Relaxed surfaces of TiPt2Cd (I4/mmm)

Miller indices refer to the conventional cell with roughly a = 4.1 Å, c = 7.8 Å. A slab's termination, or an adsorbate's site, needn't be the most stable one. Unless it was free, the lattice is the bulk crystal's, which may come from another functional.

A (112) slab (7 Cd, 14 Pt and 7 Ti atoms), relaxed in r2SCAN:
28
Lattice="4.8095 0 0 0 5.7609 0 0 0 28.5402" pbc="T T F"
Cd 2.794 0 6.908
Pt 0.387 1.428 7.309
Pt 0.387 4.333 7.309
Ti 2.797 2.88 7.592
Ti 0.06 0 9.417
Pt 2.507 1.394 9.667
Cd 0.115 2.88 9.654
Pt 2.507 4.366 9.667
Ti 3.131 2.88 11.938
Cd 3.175 0 11.973
Pt 0.752 1.434 11.968
Pt 0.752 4.327 11.968
Ti 1.359 0 14.27
Pt 3.764 1.445 14.27
Cd 1.359 2.88 14.27
Pt 3.764 4.315 14.27
Cd 4.353 0 16.567
Pt 1.967 1.434 16.572
Ti 4.397 2.88 16.602
Pt 1.967 4.327 16.572
Pt 0.212 1.394 18.873
Cd 2.604 2.88 18.887
Pt 0.212 4.366 18.873
Ti 2.659 0 19.123
Ti 4.731 2.88 20.948
Pt 2.331 1.428 21.231
Pt 2.331 4.333 21.231
Cd 4.734 0 21.633

A (001) slab (8 Cd, 16 Pt and 8 Ti atoms), relaxed in r2SCAN:
32
Lattice="5.7609 0 0 0 5.7609 0 0 0 30.1061" pbc="T T F"
Pt 1.44 1.44 7.712
Pt 1.44 4.321 7.712
Cd 3.531 0 8.661
Cd 5.111 2.88 8.661
Ti 0.418 0 9.505
Ti 2.462 2.88 9.505
Pt 4.321 1.44 11.082
Pt 4.321 4.321 11.082
Pt 1.44 1.44 11.342
Pt 1.44 4.321 11.342
Ti 2.908 0 13.111
Cd 5.703 0 13.147
Cd 2.939 2.88 13.147
Ti 5.733 2.88 13.111
Pt 1.44 1.44 15.028
Pt 1.44 4.321 15.028
Pt 4.321 1.44 15.078
Pt 4.321 4.321 15.078
Ti 0.028 0 16.995
Cd 2.822 0 16.959
Cd 0.058 2.88 16.959
Ti 2.853 2.88 16.995
Pt 4.321 1.44 18.764
Pt 4.321 4.321 18.764
Pt 1.44 1.44 19.024
Pt 1.44 4.321 19.024
Ti 3.298 0 20.601
Ti 5.343 2.88 20.601
Cd 0.65 0 21.445
Cd 2.23 2.88 21.445
Pt 4.321 1.44 22.394
Pt 4.321 4.321 22.394

A (114) slab (14 Cd, 28 Pt and 14 Ti atoms), relaxed in r2SCAN:
56
Lattice="5.7609 0 0 0 13.8595 0 0 0 25.9065" pbc="T T F"
Cd 0 2.72 7.481
Cd 0 7.636 7.932
Cd 2.88 0.128 8.033
Ti 2.88 3.195 7.991
Pt 1.364 5.215 8.269
Pt 4.396 5.215 8.269
Pt 1.447 11.687 8.372
Pt 4.314 11.687 8.372
Ti 0 13.683 9.179
Ti 2.88 7.102 9.271
Pt 1.429 9.164 9.706
Pt 4.332 9.164 9.706
Pt 1.483 1.974 9.775
Pt 4.278 1.974 9.775
Ti 0 4.35 10.319
Ti 2.88 11.431 10.416
Cd 2.88 4.35 10.58
Cd 0 11.304 10.682
Pt 1.367 6.578 11.334
Pt 4.394 6.578 11.334
Pt 1.487 13.539 11.453
Pt 4.274 13.539 11.453
Cd 2.88 8.851 12.017
Cd 0 1.932 12.118
Ti 0 8.838 12.113
Ti 2.88 1.925 12.268
Pt 1.416 4.154 12.953
Pt 4.344 4.154 12.953
Pt 1.482 11.084 12.953
Pt 4.279 11.084 12.953
Ti 2.88 6.383 13.638
Cd 0 6.376 13.789
Ti 0 13.331 13.793
Cd 2.88 13.317 13.89
Pt 1.487 8.629 14.453
Pt 4.274 8.629 14.453
Pt 1.367 1.73 14.572
Pt 4.394 1.73 14.572
Cd 0 10.865 15.224
Cd 2.88 3.959 15.326
Ti 2.88 10.737 15.49
Ti 0 3.959 15.587
Pt 1.483 6.335 16.132
Pt 4.278 6.335 16.132
Pt 1.429 13.004 16.2
Pt 4.332 13.004 16.2
Ti 2.88 1.207 16.635
Ti 0 8.485 16.728
Pt 1.447 10.481 17.535
Pt 4.314 10.481 17.535
Pt 1.364 3.094 17.638
Pt 4.396 3.094 17.638
Ti 2.88 5.114 17.915
Cd 2.88 8.181 17.874
Cd 0 0.673 17.975
Cd 0 5.589 18.426

A (213) slab (14 Cd, 28 Pt and 14 Ti atoms), relaxed in r2SCAN:
56
Lattice="4.8095 0 0 -1.3593 17.8877 0 0 0 25.1004" pbc="T T F"
Pt 3.129 1.509 7.618
Cd 0.687 2.976 7.552
Ti 0.779 0.101 7.744
Cd 1.873 11.814 7.67
Pt -0.519 10.625 8.032
Pt 3.067 4.209 8.368
Pt -0.486 13.239 8.547
Ti 0.579 5.417 9.044
Cd 0.377 8.291 9.002
Ti 1.891 14.392 9.034
Pt 2.835 6.917 9.226
Pt -0.58 15.89 9.228
Cd 1.813 17.225 9.293
Pt 0.718 0.817 10.031
Ti 3.096 2.192 10.016
Pt 2.566 9.684 9.952
Ti 0.175 11.084 10.284
Pt 0.682 3.498 10.69
Pt 2.358 12.473 10.673
Cd 3.082 4.898 11.071
Cd -0.056 13.856 11.18
Pt 0.687 6.39 11.383
Pt 2.373 15.315 11.458
Ti 3.178 7.782 11.625
Ti 0.067 16.704 11.772
Pt 0.661 9.14 12.037
Pt 3.732 0.217 12.118
Cd 1.359 1.593 12.55
Cd 3.084 10.537 12.55
Pt 3.796 2.97 12.983
Pt 0.698 11.934 13.064
Ti 1.292 4.37 13.328
Ti 2.991 13.292 13.475
Pt 3.796 5.759 13.643
Pt 0.673 14.684 13.717
Cd 1.415 7.218 13.92
Cd 3.087 16.176 14.029
Pt 3.81 8.601 14.428
Pt 0.677 17.576 14.411
Ti 1.184 9.99 14.817
Ti 4.432 0.995 15.084
Pt 2.001 2.369 15.07
Pt 3.603 11.39 15.149
Cd 4.356 3.849 15.807
Pt 1.939 5.184 15.872
Pt 3.334 14.157 15.874
Ti 4.278 6.682 16.066
Cd 0.982 12.783 16.098
Ti 0.78 15.657 16.056
Pt 1.845 7.835 16.553
Pt 3.102 16.865 16.732
Pt 1.878 10.449 17.069
Ti 1.94 3.085 17.357
Cd -0.514 9.26 17.43
Cd 2.031 0.21 17.548
Pt 4.399 1.677 17.483
